Relaxed structures: P63/mmc Ru(10-10) on F-43m TiNiSn(100)

6 cells of Ru(10-10) on 4 of TiNiSn(100), with [1-210] along [01-1]; the film is strained by +2.9% and −2.3% in the plane and −0.1% along its normal. The learned potential PET-MAD placed the film on the substrate, for up to three pairs of terminations. DFT then relaxed up to 6 Å on each side of the interface, with the rest of the substrate held and the rest of the film rigid, and the same atoms of each slab alone.

The interface (Ni32Ru60Sn32Ti32), relaxed in r2SCAN+rVV10:
156
Lattice="0 8.3341 0 -8.3341 0 0 0 0 48" pbc="T T F"
Ni -4.166 2.084 6.948
Ni -8.333 6.252 6.948
Sn -0.001 0.18 8.035
Sn -0.002 3.988 8.034
Sn -4.168 4.347 8.035
Sn -4.17 8.155 8.034
Ti -6.125 2.088 8.29
Ti -2.209 2.086 8.29
Ti -6.377 6.253 8.29
Ti -1.958 6.255 8.29
Ni -6.251 0 9.632
Ni -6.25 4.166 9.631
Ni -2.084 4.167 9.632
Ni -2.083 8.333 9.631
Ti 0 0.001 11.081
Sn -6.25 2.082 11.138
Sn -2.087 2.082 11.138
Ti -4.167 4.168 11.081
Ti 0 4.165 11.08
Sn -6.254 6.249 11.138
Sn -2.083 6.249 11.138
Ti -4.167 8.332 11.08
Ni -4.167 2.084 12.578
Ni 0 2.084 12.578
Ni -4.167 6.251 12.578
Ni 0 6.251 12.578
Sn -4.167 0 14.052
Sn 0 0 14.052
Ti -6.251 2.084 14.052
Ti -2.084 2.084 14.052
Sn -4.167 4.167 14.052
Sn 0 4.167 14.052
Ti -6.251 6.251 14.052
Ti -2.084 6.251 14.052
Ni -6.251 0 15.525
Ni -2.084 0 15.525
Ni -6.251 4.167 15.525
Ni -2.084 4.167 15.525
Ti -4.167 0 16.998
Ti 0 0 16.998
Sn -6.251 2.084 16.998
Sn -2.084 2.084 16.998
Ti -4.167 4.167 16.998
Ti 0 4.167 16.998
Sn -6.251 6.251 16.998
Sn -2.084 6.251 16.998
Ni -4.167 2.084 18.471
Ni 0 2.084 18.471
Ni -4.167 6.251 18.471
Ni 0 6.251 18.471
Sn -4.167 0 19.945
Sn 0 0 19.945
Ti -6.251 2.084 19.945
Ti -2.084 2.084 19.945
Sn -4.167 4.167 19.945
Sn 0 4.167 19.945
Ti -6.251 6.251 19.945
Ti -2.084 6.251 19.945
Ni -6.251 0 21.418
Ni -2.084 0 21.418
Ni -6.251 4.167 21.418
Ni -2.084 4.167 21.418
Ti -4.167 0 22.891
Ti 0 0 22.891
Sn -6.251 2.084 22.891
Sn -2.084 2.084 22.891
Ti -4.167 4.167 22.891
Ti 0 4.167 22.891
Sn -6.251 6.251 22.891
Sn -2.084 6.251 22.891
Ni -4.167 2.084 24.365
Ni 0 2.084 24.365
Ni -4.167 6.251 24.365
Ni 0 6.251 24.365
Ti -6.245 2.083 25.799
Ti -2.09 2.084 25.799
Ti -6.267 6.251 25.772
Ti -2.068 6.251 25.772
Sn -0.001 0.011 25.908
Sn -4.168 4.171 25.877
Sn -0.001 4.156 25.908
Sn -4.168 8.331 25.877
Ni -6.231 0.029 27.274
Ni -2.104 0.029 27.274
Ni -6.231 4.139 27.274
Ni -2.104 4.139 27.274
Sn -6.223 6.251 28.537
Sn -2.117 6.251 28.537
Sn -6.198 2.084 28.693
Sn -2.142 2.084 28.692
Ti -4.17 0.083 29.16
Ti -4.169 4.084 29.159
Ti -0.003 4.467 29.384
Ti -0.002 8.037 29.381
Ni -0.003 2.084 29.88
Ni -4.17 6.251 29.916
Ru -6.294 0.718 31.106
Ru -2.047 0.718 31.106
Ru -6.294 3.449 31.106
Ru -2.047 3.449 31.106
Ru -6.316 6.251 31.155
Ru -2.025 6.25 31.156
Ru -4.171 2.084 31.825
Ru -4.171 4.828 31.918
Ru -4.171 7.673 31.919
Ru -0.004 4.851 31.957
Ru -0.004 7.65 31.957
Ru -0.004 2.084 32.12
Ru -6.225 2.084 33.428
Ru -2.116 2.084 33.428
Ru -6.248 4.855 33.441
Ru -2.093 4.855 33.441
Ru -6.248 7.646 33.441
Ru -2.093 7.646 33.441
Ru -4.17 0.701 34.206
Ru -0.004 0.686 34.243
Ru -4.17 3.467 34.206
Ru -0.004 3.481 34.243
Ru -4.171 6.251 34.202
Ru -0.004 6.251 34.243
Ru -6.248 0.692 35.795
Ru -2.093 0.692 35.795
Ru -6.248 3.475 35.795
Ru -2.093 3.475 35.795
Ru -6.247 6.25 35.797
Ru -2.094 6.25 35.797
Ru -4.171 2.084 36.542
Ru -0.004 2.084 36.542
Ru -4.171 4.862 36.542
Ru -0.004 4.862 36.542
Ru -4.171 7.64 36.542
Ru -0.004 7.64 36.542
Ru -6.253 2.083 38.13
Ru -2.086 2.083 38.13
Ru -6.253 4.861 38.13
Ru -2.086 4.861 38.13
Ru -6.253 7.639 38.13
Ru -2.086 7.639 38.13
Ru -4.169 0.695 38.889
Ru -0.002 0.695 38.889
Ru -4.169 3.473 38.889
Ru -0.002 3.473 38.889
Ru -4.169 6.251 38.889
Ru -0.002 6.251 38.889
Ru -6.251 0.691 40.425
Ru -2.084 0.691 40.425
Ru -6.251 3.469 40.425
Ru -2.084 3.469 40.425
Ru -6.251 6.247 40.425
Ru -2.084 6.247 40.425
Ru -4.167 2.081 41.084
Ru 0 2.081 41.084
Ru -4.167 4.859 41.084
Ru 0 4.859 41.084
Ru -4.167 7.638 41.084
Ru 0 7.638 41.084

The strained slab of P63/mmc Ru(10-10) alone (Ru60), relaxed in r2SCAN+rVV10:
60
Lattice="0 8.3341 0 -8.3341 0 0 0 0 23.04" pbc="T T F"
Ru -6.255 0.694 6.565
Ru -2.088 0.694 6.565
Ru -6.255 3.472 6.565
Ru -2.088 3.472 6.565
Ru -6.255 6.25 6.565
Ru -2.088 6.25 6.565
Ru -4.171 2.083 7.283
Ru -0.004 2.083 7.283
Ru -4.171 4.861 7.283
Ru -0.004 4.861 7.283
Ru -4.171 7.639 7.283
Ru -0.004 7.639 7.283
Ru -6.255 2.083 8.803
Ru -2.088 2.083 8.803
Ru -6.255 4.861 8.803
Ru -2.088 4.861 8.803
Ru -6.255 7.639 8.803
Ru -2.088 7.639 8.803
Ru -4.171 0.694 9.57
Ru -0.004 0.694 9.57
Ru -4.171 3.472 9.57
Ru -0.004 3.472 9.57
Ru -4.171 6.25 9.57
Ru -0.004 6.25 9.57
Ru -6.255 0.694 11.143
Ru -2.088 0.694 11.143
Ru -6.255 3.472 11.143
Ru -2.088 3.472 11.143
Ru -6.255 6.25 11.143
Ru -2.088 6.25 11.143
Ru -4.172 2.083 11.892
Ru -0.004 2.083 11.892
Ru -4.172 4.861 11.892
Ru -0.004 4.861 11.892
Ru -4.172 7.639 11.892
Ru -0.004 7.639 11.892
Ru -6.254 2.083 13.48
Ru -2.087 2.083 13.48
Ru -6.254 4.861 13.48
Ru -2.087 4.861 13.48
Ru -6.254 7.639 13.48
Ru -2.087 7.639 13.48
Ru -4.17 0.694 14.239
Ru -0.003 0.694 14.239
Ru -4.17 3.472 14.239
Ru -0.003 3.472 14.239
Ru -4.17 6.25 14.239
Ru -0.003 6.25 14.239
Ru -6.252 0.691 15.776
Ru -2.085 0.691 15.776
Ru -6.252 3.469 15.776
Ru -2.085 3.469 15.776
Ru -6.252 6.247 15.776
Ru -2.085 6.247 15.776
Ru -4.168 2.081 16.434
Ru -0.001 2.081 16.434
Ru -4.168 4.859 16.434
Ru -0.001 4.859 16.434
Ru -4.168 7.637 16.434
Ru -0.001 7.637 16.434
